Relaxed structures from a DFT study of NH3 adsorbed on α-quartz SiO2(10-10) with 7.6 vicinal silanols per nm²

They can include metastable forms and reference structures, such as a clean host or a free molecule. Learned potentials proposed many of the starting structures, and made any amorphous part.

A slab (H23NO70Si30), relaxed in r2SCAN+rVV10 with the first 50 atoms held:
124
Lattice="11.1211 0 0 0.9374 11.7659 0 0 0 26" pbc="T T F"
O 2.27 1.44 5
O 9.13 3.794 5
O 4.869 6.147 5
O 11.729 8.5 5
O 7.468 10.853 5
H 1.326 1.627 5.058
H 8.186 3.98 5.058
H 3.925 6.333 5.058
H 10.785 8.686 5.058
H 6.524 11.04 5.058
H 9.507 0.821 5.15
H 5.245 3.174 5.15
H 0.985 5.527 5.15
H 7.845 7.88 5.15
H 3.584 10.234 5.15
O 10.154 1.363 5.607
O 5.894 3.716 5.607
O 1.633 6.069 5.607
O 8.493 8.422 5.607
O 4.232 10.776 5.607
Si 2.844 0.477 6.166
Si 9.704 2.83 6.166
Si 5.443 5.183 6.166
Si 1.182 7.536 6.166
Si 8.042 9.889 6.166
O 4.239 1.069 6.729
O 11.099 3.422 6.729
O 6.838 5.776 6.729
O 2.577 8.129 6.729
O 9.437 10.482 6.729
O 1.736 0.404 7.335
O 8.596 2.757 7.335
O 4.335 5.111 7.335
O 11.195 7.464 7.335
O 6.935 9.817 7.335
O 6.589 1.14 7.897
O 2.328 3.493 7.897
O 9.188 5.846 7.897
O 4.928 8.199 7.897
O 11.788 10.553 7.897
Si 5.005 1.33 8.123
Si 0.744 3.684 8.123
Si 7.604 6.037 8.123
Si 3.343 8.39 8.123
Si 10.203 10.743 8.123
Si 8.002 1.723 8.425
Si 3.741 4.076 8.425
Si 10.601 6.429 8.425
Si 6.34 8.782 8.425
Si 2.079 11.135 8.425
O 9.004 0.482 8.65
O 4.747 2.836 8.652
O 0.484 5.19 8.651
O 7.342 7.541 8.654
O 3.082 9.894 8.652
O 4.418 0.274 9.194
O 11.315 2.64 9.232
O 7.058 4.984 9.213
O 2.792 7.345 9.226
O 9.656 9.696 9.221
O 0.929 0.152 9.818
O 7.814 2.507 9.82
O 3.546 4.862 9.818
O 10.411 7.22 9.818
O 6.127 9.564 9.815
Si 0.626 1.625 10.415
Si 7.527 3.991 10.389
Si 3.215 6.33 10.404
Si 10.066 8.687 10.407
Si 5.762 11.033 10.383
O 1.973 2.188 11.108
O 8.886 4.564 11.065
O 4.543 6.896 11.139
O 7.074 11.631 11.108
O 11.375 9.252 11.177
O 1.967 6.203 11.424
O 8.787 8.562 11.385
O 4.506 10.896 11.384
O 10.522 1.509 11.463
O 6.328 3.922 11.456
O 4.356 2.341 12.212
O 9.463 11.658 12.211
O 11.169 4.631 12.417
O 6.887 7.003 12.408
O 2.596 9.377 12.432
Si 6.959 0.179 12.454
Si 2.771 2.522 12.476
Si 9.585 4.913 12.477
Si 5.297 7.25 12.521
Si 5.785 2.962 12.641
Si 1.006 9.602 12.564
Si 9.933 0.584 12.658
Si 1.512 5.285 12.679
Si 8.344 7.674 12.662
Si 4.064 10.03 12.682
O 6.806 1.732 12.864
O 2.549 4.074 12.888
O 9.396 6.465 12.855
O 5.092 8.802 12.892
O 11.888 11.141 12.977
O 2.291 1.569 13.682
O 8.951 3.983 13.671
O 4.745 6.289 13.726
O 7.371 10.989 13.675
O 11.598 8.608 13.754
H 9.379 2.345 13.904
H 8.02 4.104 13.916
H 6.439 11.05 13.943
H 2.903 0.079 13.962
O 9.762 1.449 14.01
O 5.838 3.805 14.022
H 5.415 4.687 14.012
O 1.628 6.158 14.04
H 3.81 6.348 13.977
H 1.198 7.04 14.035
O 8.499 8.557 14.007
H 10.661 8.653 14.003
H 8.078 9.443 14
O 4.238 10.937 14.003
H 1.765 2.004 14.478
H 11.107 2.19 15.407
H 0.803 3.613 15.534
N 0.896 2.605 15.592
H 1.175 2.375 16.537

A slab (H23NO70Si30), relaxed in r2SCAN+rVV10 with the first 50 atoms held:
124
Lattice="11.1211 0 0 0.9374 11.7659 0 0 0 26" pbc="T T F"
O 2.27 1.44 5
O 9.13 3.794 5
O 4.869 6.147 5
O 11.729 8.5 5
O 7.468 10.853 5
H 1.326 1.627 5.058
H 8.186 3.98 5.058
H 3.925 6.333 5.058
H 10.785 8.686 5.058
H 6.524 11.04 5.058
H 9.507 0.821 5.15
H 5.245 3.174 5.15
H 0.985 5.527 5.15
H 7.845 7.88 5.15
H 3.584 10.234 5.15
O 10.154 1.363 5.607
O 5.894 3.716 5.607
O 1.633 6.069 5.607
O 8.493 8.422 5.607
O 4.232 10.776 5.607
Si 2.844 0.477 6.166
Si 9.704 2.83 6.166
Si 5.443 5.183 6.166
Si 1.182 7.536 6.166
Si 8.042 9.889 6.166
O 4.239 1.069 6.729
O 11.099 3.422 6.729
O 6.838 5.776 6.729
O 2.577 8.129 6.729
O 9.437 10.482 6.729
O 1.736 0.404 7.335
O 8.596 2.757 7.335
O 4.335 5.111 7.335
O 11.195 7.464 7.335
O 6.935 9.817 7.335
O 6.589 1.14 7.897
O 2.328 3.493 7.897
O 9.188 5.846 7.897
O 4.928 8.199 7.897
O 11.788 10.553 7.897
Si 5.005 1.33 8.123
Si 0.744 3.684 8.123
Si 7.604 6.037 8.123
Si 3.343 8.39 8.123
Si 10.203 10.743 8.123
Si 8.002 1.723 8.425
Si 3.741 4.076 8.425
Si 10.601 6.429 8.425
Si 6.34 8.782 8.425
Si 2.079 11.135 8.425
O 9.005 0.483 8.651
O 4.742 2.834 8.654
O 0.482 5.189 8.651
O 7.343 7.542 8.651
O 3.085 9.896 8.653
O 4.459 0.278 9.213
O 11.314 2.639 9.226
O 7.056 4.99 9.221
O 2.756 7.334 9.194
O 9.654 9.699 9.232
O 0.947 0.155 9.817
O 7.812 2.514 9.817
O 3.528 4.858 9.815
O 10.389 7.211 9.818
O 6.151 9.566 9.82
Si 0.615 1.623 10.404
Si 7.467 3.981 10.406
Si 3.162 6.327 10.383
Si 10.086 8.685 10.415
Si 5.865 11.05 10.389
O 1.943 2.189 11.14
O 4.474 6.925 11.109
O 11.433 9.247 11.109
O 7.223 11.623 11.066
O 8.775 4.547 11.176
O 10.488 1.496 11.423
O 6.188 3.856 11.384
O 1.906 6.19 11.383
O 8.86 8.569 11.463
O 4.665 10.98 11.456
O 6.863 6.952 12.211
O 2.694 9.401 12.216
O 4.287 2.297 12.408
O 11.118 4.671 12.432
O 9.506 11.69 12.418
Si 6.985 0.206 12.478
Si 2.697 2.544 12.522
Si 5.297 7.239 12.454
Si 1.108 9.582 12.477
Si 9.528 4.896 12.564
Si 4.123 10.022 12.642
Si 10.033 0.579 12.679
Si 5.744 2.967 12.661
Si 1.464 5.324 12.682
Si 8.272 7.644 12.658
O 6.796 1.759 12.855
O 2.492 4.096 12.892
O 5.144 8.792 12.864
O 0.887 11.134 12.889
O 9.289 6.435 12.977
O 2.146 1.584 13.727
O 4.772 6.283 13.676
O 11.747 8.63 13.684
O 7.289 11.043 13.672
O 8.998 3.901 13.753
H 3.84 6.345 13.943
H 7.718 9.404 13.904
H 6.357 11.165 13.917
O 10.148 1.453 14.04
H 1.211 1.642 13.978
H 9.718 2.335 14.034
O 5.899 3.851 14.007
H 8.06 3.947 14.002
H 5.478 4.736 14
O 1.637 6.231 14.002
H 1.238 7.139 13.963
O 8.102 8.509 14.009
O 4.179 10.866 14.022
H 3.755 11.748 14.013
H 11.22 9.068 14.477
H 9.441 9.257 15.402
H 10.255 10.683 15.525
N 10.35 9.675 15.587
H 10.627 9.451 16.534

A slab (H23NO70Si30), relaxed in r2SCAN+rVV10 with the first 50 atoms held:
124
Lattice="11.1211 0 0 0.9374 11.7659 0 0 0 26" pbc="T T F"
O 2.27 1.44 5
O 9.13 3.794 5
O 4.869 6.147 5
O 11.729 8.5 5
O 7.468 10.853 5
H 1.326 1.627 5.058
H 8.186 3.98 5.058
H 3.925 6.333 5.058
H 10.785 8.686 5.058
H 6.524 11.04 5.058
H 9.507 0.821 5.15
H 5.245 3.174 5.15
H 0.985 5.527 5.15
H 7.845 7.88 5.15
H 3.584 10.234 5.15
O 10.154 1.363 5.607
O 5.894 3.716 5.607
O 1.633 6.069 5.607
O 8.493 8.422 5.607
O 4.232 10.776 5.607
Si 2.844 0.477 6.166
Si 9.704 2.83 6.166
Si 5.443 5.183 6.166
Si 1.182 7.536 6.166
Si 8.042 9.889 6.166
O 4.239 1.069 6.729
O 11.099 3.422 6.729
O 6.838 5.776 6.729
O 2.577 8.129 6.729
O 9.437 10.482 6.729
O 1.736 0.404 7.335
O 8.596 2.757 7.335
O 4.335 5.111 7.335
O 11.195 7.464 7.335
O 6.935 9.817 7.335
O 6.589 1.14 7.897
O 2.328 3.493 7.897
O 9.188 5.846 7.897
O 4.928 8.199 7.897
O 11.788 10.553 7.897
Si 5.005 1.33 8.123
Si 0.744 3.684 8.123
Si 7.604 6.037 8.123
Si 3.343 8.39 8.123
Si 10.203 10.743 8.123
Si 8.002 1.723 8.425
Si 3.741 4.076 8.425
Si 10.601 6.429 8.425
Si 6.34 8.782 8.425
Si 2.079 11.135 8.425
O 9.007 0.483 8.653
O 4.744 2.836 8.65
O 0.482 5.188 8.654
O 7.343 7.542 8.652
O 3.082 9.895 8.651
O 4.456 0.286 9.232
O 11.319 2.631 9.213
O 7.053 4.992 9.226
O 2.796 7.343 9.221
O 9.616 9.687 9.194
O 0.953 0.153 9.82
O 7.807 2.509 9.818
O 3.551 4.867 9.817
O 10.388 7.211 9.815
O 6.127 9.564 9.818
Si 0.667 1.638 10.389
Si 7.475 3.977 10.404
Si 3.206 6.334 10.407
Si 10.022 8.68 10.383
Si 5.824 11.038 10.415
O 2.026 2.211 11.065
O 8.803 4.543 11.139
O 11.334 9.278 11.108
O 7.172 11.6 11.109
O 4.515 6.9 11.177
O 6.227 3.85 11.423
O 1.927 6.209 11.384
O 8.766 8.543 11.383
O 10.588 1.568 11.455
O 4.599 10.922 11.463
O 2.603 9.305 12.21
O 9.555 11.754 12.214
O 4.308 2.277 12.417
O 11.148 4.65 12.408
O 6.857 7.024 12.433
Si 7.031 0.169 12.476
Si 2.724 2.56 12.477
Si 9.558 4.897 12.521
Si 1.036 9.592 12.454
Si 10.046 0.609 12.641
Si 5.267 7.249 12.565
Si 5.772 2.932 12.679
Si 1.483 5.321 12.661
Si 8.324 7.677 12.682
Si 4.01 9.997 12.658
O 6.81 1.722 12.888
O 2.535 4.112 12.855
O 9.353 6.449 12.892
O 12.004 11.145 12.864
O 5.028 8.788 12.978
O 2.091 1.63 13.671
O 9.006 3.936 13.726
O 11.631 8.636 13.675
O 7.489 10.984 13.684
O 4.737 6.254 13.754
H 1.159 1.751 13.916
H 10.7 8.698 13.943
H 3.456 11.757 13.903
O 10.101 1.452 14.022
H 9.677 2.335 14.012
O 5.888 3.805 14.04
H 8.071 3.995 13.977
H 5.458 4.687 14.035
O 1.639 6.204 14.007
H 3.8 6.3 14.003
H 1.217 7.09 14
O 8.498 8.584 14.002
H 8.1 9.492 13.963
O 3.838 10.861 14.01
H 6.962 11.421 14.478
H 5.181 11.609 15.406
H 5.057 1.269 15.523
N 5.153 0.262 15.588
H 5.433 0.04 16.535
